Relaxed structures: C2/m SrBi2O4(100) on P-3m1 Tm2O2S(01-11)

4 cells of SrBi2O4(100) on 4 of Tm2O2S(01-11), with [011] along [1-213]; the film is strained by +4.8% and −2.4% in the plane and −0.6% along its normal. The learned potential PET-MAD placed the film on the substrate, for up to three pairs of terminations. DFT then relaxed up to 6 Å on each side of the interface, with the rest of the substrate held and the rest of the film rigid, and the same atoms of each slab alone.

The interface (32 Bi, 120 O, 28 S, 16 Sr and 56 Tm atoms), relaxed in r2SCAN+rVV10:
252
Lattice="-1.8527 7.2256 0 -14.8217 0 0 0 0 51.2" pbc="T T F"
O -12.969 4.564 6.741
O -9.264 4.564 6.741
O -5.558 4.564 6.741
O -1.853 4.564 6.741
S -12.968 1.327 7.363
S -9.262 1.327 7.363
S -5.557 1.327 7.363
S -1.851 1.327 7.363
Tm -14.822 3.549 7.384
Tm -11.117 3.549 7.384
Tm -7.411 3.549 7.384
Tm -3.706 3.549 7.384
Tm -12.97 6.487 7.774
Tm -9.265 6.487 7.774
Tm -5.559 6.487 7.774
Tm -1.854 6.487 7.774
O -14.822 5.514 8.521
O -11.116 5.514 8.521
O -7.411 5.514 8.521
O -3.705 5.514 8.521
O -14.821 3.018 9.582
O -11.115 3.018 9.582
O -7.41 3.018 9.582
O -3.704 3.018 9.582
Tm -12.969 2.017 10.326
Tm -9.264 2.017 10.326
Tm -5.558 2.017 10.326
Tm -1.853 2.017 10.326
S -12.969 7.148 10.523
S -9.264 7.148 10.523
S -5.558 7.148 10.523
S -1.853 7.148 10.523
Tm -14.82 5.024 10.68
Tm -11.115 5.024 10.68
Tm -7.409 5.024 10.68
Tm -3.704 5.024 10.68
O -12.968 4.013 11.389
O -9.262 4.013 11.389
O -5.557 4.013 11.389
O -1.851 4.013 11.389
O -12.969 1.576 12.615
O -9.264 1.576 12.615
O -5.558 1.576 12.615
O -1.853 1.576 12.615
Tm -14.822 0.595 13.323
Tm -11.116 0.595 13.323
Tm -7.411 0.595 13.323
Tm -3.705 0.595 13.323
S -14.822 5.701 13.466
S -11.116 5.701 13.466
S -7.411 5.701 13.466
S -3.705 5.701 13.466
Tm -12.969 3.581 13.609
Tm -9.264 3.581 13.609
Tm -5.558 3.581 13.609
Tm -1.853 3.581 13.609
O -14.822 2.6 14.317
O -11.116 2.6 14.317
O -7.411 2.6 14.317
O -3.705 2.6 14.317
O -14.822 0.151 15.491
O -11.116 0.151 15.491
O -7.411 0.151 15.491
O -3.705 0.151 15.491
Tm -14.822 6.395 16.198
Tm -11.116 6.395 16.198
Tm -7.411 6.395 16.198
Tm -3.705 6.395 16.198
S -12.969 4.276 16.341
S -9.264 4.276 16.341
S -5.558 4.276 16.341
S -1.853 4.276 16.341
Tm -14.822 2.156 16.485
Tm -11.116 2.156 16.485
Tm -7.411 2.156 16.485
Tm -3.705 2.156 16.485
O -12.969 1.175 17.192
O -9.264 1.175 17.192
O -5.558 1.175 17.192
O -1.853 1.175 17.192
O -14.822 5.951 18.366
O -11.116 5.951 18.366
O -7.411 5.951 18.366
O -3.705 5.951 18.366
Tm -12.969 4.97 19.073
Tm -9.264 4.97 19.073
Tm -5.558 4.97 19.073
Tm -1.853 4.97 19.073
S -14.822 2.85 19.216
S -11.116 2.85 19.216
S -7.411 2.85 19.216
S -3.705 2.85 19.216
Tm -12.969 0.731 19.36
Tm -9.264 0.731 19.36
Tm -5.558 0.731 19.36
Tm -1.853 0.731 19.36
O -12.969 6.975 20.067
O -9.264 6.975 20.067
O -5.558 6.975 20.067
O -1.853 6.975 20.067
O -12.976 4.539 21.25
O -9.264 4.544 21.245
O -5.532 4.536 21.247
O -1.854 4.537 21.245
Tm -14.846 3.538 21.945
Tm -3.677 3.533 21.949
Tm -11.124 3.586 21.94
Tm -7.392 3.573 21.906
S -12.966 1.43 22.077
S -9.26 1.43 22.05
S -5.545 1.42 22.077
S -1.856 1.403 22.115
Tm -12.956 6.524 22.267
Tm -9.266 6.523 22.271
Tm -5.543 6.534 22.266
Tm -1.86 6.544 22.257
O -14.815 5.554 22.948
O -3.695 5.529 22.975
O -11.115 5.565 22.995
O -7.407 5.555 22.959
O -11.123 3.054 24.04
O -7.361 3.062 24.001
O -14.879 3.07 24.08
O -3.671 3.055 24.107
Tm -9.252 2.088 24.631
Tm -12.985 2.128 24.704
Tm -5.551 2.115 24.709
S -14.788 0.053 25.046
Tm -1.882 2.139 25.038
S -7.394 0.055 25.102
Tm -14.809 5.049 25.058
Tm -7.391 5.037 25.11
Tm -3.717 5.037 25.095
S -5.569 7.199 25.105
S -11.112 0.059 25.165
Tm -11.08 4.993 25.248
O -9.205 3.998 25.6
O -12.986 4.031 25.702
O -5.56 4.04 25.75
O -1.842 4.201 25.755
O -2.262 1.845 27.392
O -10.883 5.207 27.613
Bi -4.516 1.912 28.012
O -8.027 5.385 28.049
Bi -0.47 0.02 28.202
Bi -8.628 3.339 28.164
Bi -13.048 5.542 28.193
Bi -9.782 6.895 28.352
O -14.563 1.988 28.549
Bi -1.404 3.537 28.496
Bi -5.652 5.194 28.643
Bi -12.187 1.621 28.678
O -6.514 3.151 28.706
O -3.802 3.8 28.677
O -15.011 6.912 28.661
O -10.36 0.189 28.844
O -4.402 0.821 29.716
O -13.01 4.584 29.992
O -9.21 3.095 30.107
O -2.811 6.66 30.112
O -9.729 6.742 30.392
O -1.575 3.247 30.516
O -12.239 1.565 30.679
O -5.794 5.143 30.654
Sr -2.435 1.119 31.328
Sr -10.794 4.715 31.303
Sr -15.074 6.628 31.316
Sr -6.774 3.055 31.35
Sr -9.863 1.141 31.522
Sr -3.4 4.79 31.603
Sr -14.014 3.119 31.698
Sr -7.481 6.765 31.674
O -4.396 2.592 32.34
O -14.933 0.898 32.372
O -8.449 4.562 32.376
O -12.694 6.253 32.353
O -7.422 1.226 32.868
O -11.591 3.033 32.868
O -15.759 4.839 32.868
O -5.106 6.646 32.868
Bi -15.002 0.811 34.368
Bi -4.349 2.617 34.368
Bi -8.517 4.424 34.368
Bi -12.686 6.23 34.368
O -12.689 0.471 34.462
O -9.998 0.98 34.523
O -2.036 2.277 34.462
O -14.167 2.787 34.523
O -6.205 4.084 34.462
O -3.514 4.593 34.523
O -10.373 5.89 34.462
O -7.682 6.399 34.523
Bi -7.689 0.6 34.779
Bi -11.858 2.407 34.779
Bi -1.205 4.213 34.779
Bi -5.373 6.019 34.779
Bi -2.384 1.445 37.669
Bi -6.552 3.251 37.669
Bi -10.721 5.058 37.669
Bi -14.89 6.864 37.669
O -14.899 1.063 37.924
O -4.246 2.87 37.924
O -8.415 4.676 37.924
O -12.584 6.482 37.924
O -12.209 1.577 37.982
O -1.556 3.383 37.982
O -5.725 5.19 37.982
O -9.893 6.996 37.982
Bi -9.895 1.232 38.08
Bi -14.064 3.038 38.08
Bi -3.411 4.845 38.08
Bi -7.579 6.651 38.08
O -2.655 0.817 39.577
O -6.824 2.624 39.577
O -10.993 4.43 39.577
O -15.161 6.237 39.577
O -9.907 1.2 40.096
O -14.076 3.007 40.096
O -3.422 4.813 40.096
O -7.591 6.62 40.096
Sr -15.019 0.799 40.744
Sr -4.366 2.606 40.744
Sr -8.534 4.412 40.744
Sr -12.703 6.219 40.744
Sr -7.547 0.94 41.213
Sr -11.716 2.746 41.213
Sr -15.884 4.553 41.213
Sr -5.231 6.359 41.213
O -12.666 0.531 41.842
O -2.013 2.338 41.842
O -6.182 4.144 41.842
O -10.35 5.95 41.842
O -5.084 0.927 42.383
O -9.253 2.734 42.383
O -13.421 4.54 42.383
O -2.768 6.346 42.383
O -10.373 0.154 43.868
Bi -12.674 0.504 43.852
O -14.542 1.961 43.868
Bi -2.021 2.311 43.852
O -3.889 3.767 43.868
Bi -6.189 4.117 43.852
O -8.057 5.574 43.868
Bi -10.358 5.923 43.852
O -7.677 0.668 43.992
O -11.845 2.474 43.992
O -1.192 4.281 43.992
O -5.361 6.087 43.992
Bi -5.362 0.255 44.264
Bi -9.53 2.062 44.264
Bi -13.699 3.868 44.264
Bi -3.046 5.675 44.264

The strained slab of C2/m SrBi2O4(100) alone (32 Bi, 64 O and 16 Sr atoms), relaxed in r2SCAN+rVV10:
112
Lattice="-1.8527 7.2256 0 -14.8217 0 0 0 0 30.24" pbc="T T F"
Bi -0.508 0.005 7.073
Bi -4.676 1.811 7.073
Bi -8.845 3.618 7.073
Bi -13.013 5.425 7.073
O -2.375 1.39 7.362
O -6.544 3.196 7.362
O -10.713 5.003 7.362
O -14.881 6.81 7.362
O -10.331 0.101 7.491
Bi -12.191 1.55 7.506
O -14.5 1.906 7.489
Bi -1.537 3.356 7.506
O -3.847 3.713 7.49
Bi -5.706 5.163 7.506
O -8.015 5.519 7.49
Bi -9.875 6.969 7.506
O -4.968 1.121 8.941
O -9.136 2.928 8.941
O -13.306 4.734 8.941
O -2.652 6.54 8.941
O -12.203 1.524 9.509
O -1.55 3.33 9.509
O -5.718 5.137 9.509
O -9.887 6.943 9.509
Sr -2.499 1.114 10.129
Sr -6.669 2.921 10.129
Sr -10.837 4.727 10.129
Sr -15.006 6.534 10.129
Sr -9.853 1.25 10.605
Sr -14.021 3.058 10.606
Sr -3.368 4.863 10.605
Sr -7.537 6.67 10.606
O -14.964 0.849 11.252
O -4.311 2.655 11.252
O -8.479 4.462 11.252
O -12.648 6.268 11.252
O -7.394 1.233 11.764
O -11.563 3.04 11.764
O -15.732 4.846 11.764
O -5.079 6.652 11.764
Bi -14.974 0.818 13.263
Bi -4.321 2.624 13.263
Bi -8.49 4.431 13.263
Bi -12.658 6.237 13.263
O -12.662 0.478 13.357
O -9.97 0.987 13.419
O -2.008 2.284 13.357
O -14.139 2.793 13.419
O -6.177 4.091 13.357
O -3.486 4.6 13.419
O -10.346 5.897 13.357
O -7.655 6.406 13.419
Bi -7.662 0.607 13.675
Bi -11.83 2.414 13.675
Bi -1.177 4.22 13.675
Bi -5.346 6.026 13.675
Bi -2.356 1.452 16.564
Bi -6.525 3.258 16.564
Bi -10.693 5.065 16.564
Bi -14.862 6.871 16.564
O -14.872 1.07 16.82
O -4.219 2.877 16.82
O -8.387 4.683 16.82
O -12.556 6.489 16.82
O -12.182 1.584 16.877
O -1.528 3.39 16.877
O -5.697 5.197 16.877
O -9.866 7.003 16.877
Bi -9.867 1.239 16.975
Bi -14.036 3.045 16.975
Bi -3.383 4.851 16.975
Bi -7.552 6.658 16.975
O -2.628 0.824 18.473
O -6.796 2.631 18.473
O -10.965 4.437 18.473
O -15.134 6.244 18.473
O -9.879 1.207 18.991
O -14.048 3.014 18.991
O -3.395 4.82 18.991
O -7.564 6.627 18.991
Sr -14.991 0.806 19.64
Sr -4.338 2.613 19.64
Sr -8.507 4.419 19.64
Sr -12.675 6.226 19.64
Sr -7.519 0.947 20.108
Sr -11.688 2.753 20.108
Sr -15.856 4.559 20.108
Sr -5.203 6.366 20.108
O -12.639 0.538 20.737
O -1.986 2.345 20.737
O -6.154 4.151 20.737
O -10.323 5.957 20.737
O -5.056 0.934 21.279
O -9.225 2.741 21.279
O -13.394 4.547 21.279
O -2.741 6.353 21.279
Bi -12.646 0.511 22.747
Bi -1.993 2.317 22.747
Bi -6.162 4.124 22.747
Bi -10.33 5.93 22.747
O -10.345 0.161 22.763
O -14.514 1.968 22.763
O -3.861 3.774 22.763
O -8.03 5.58 22.763
O -7.649 0.675 22.887
O -11.818 2.481 22.887
O -1.164 4.287 22.887
O -5.333 6.094 22.887
Bi -5.334 0.262 23.159
Bi -9.503 2.069 23.159
Bi -13.671 3.875 23.159
Bi -3.018 5.681 23.159
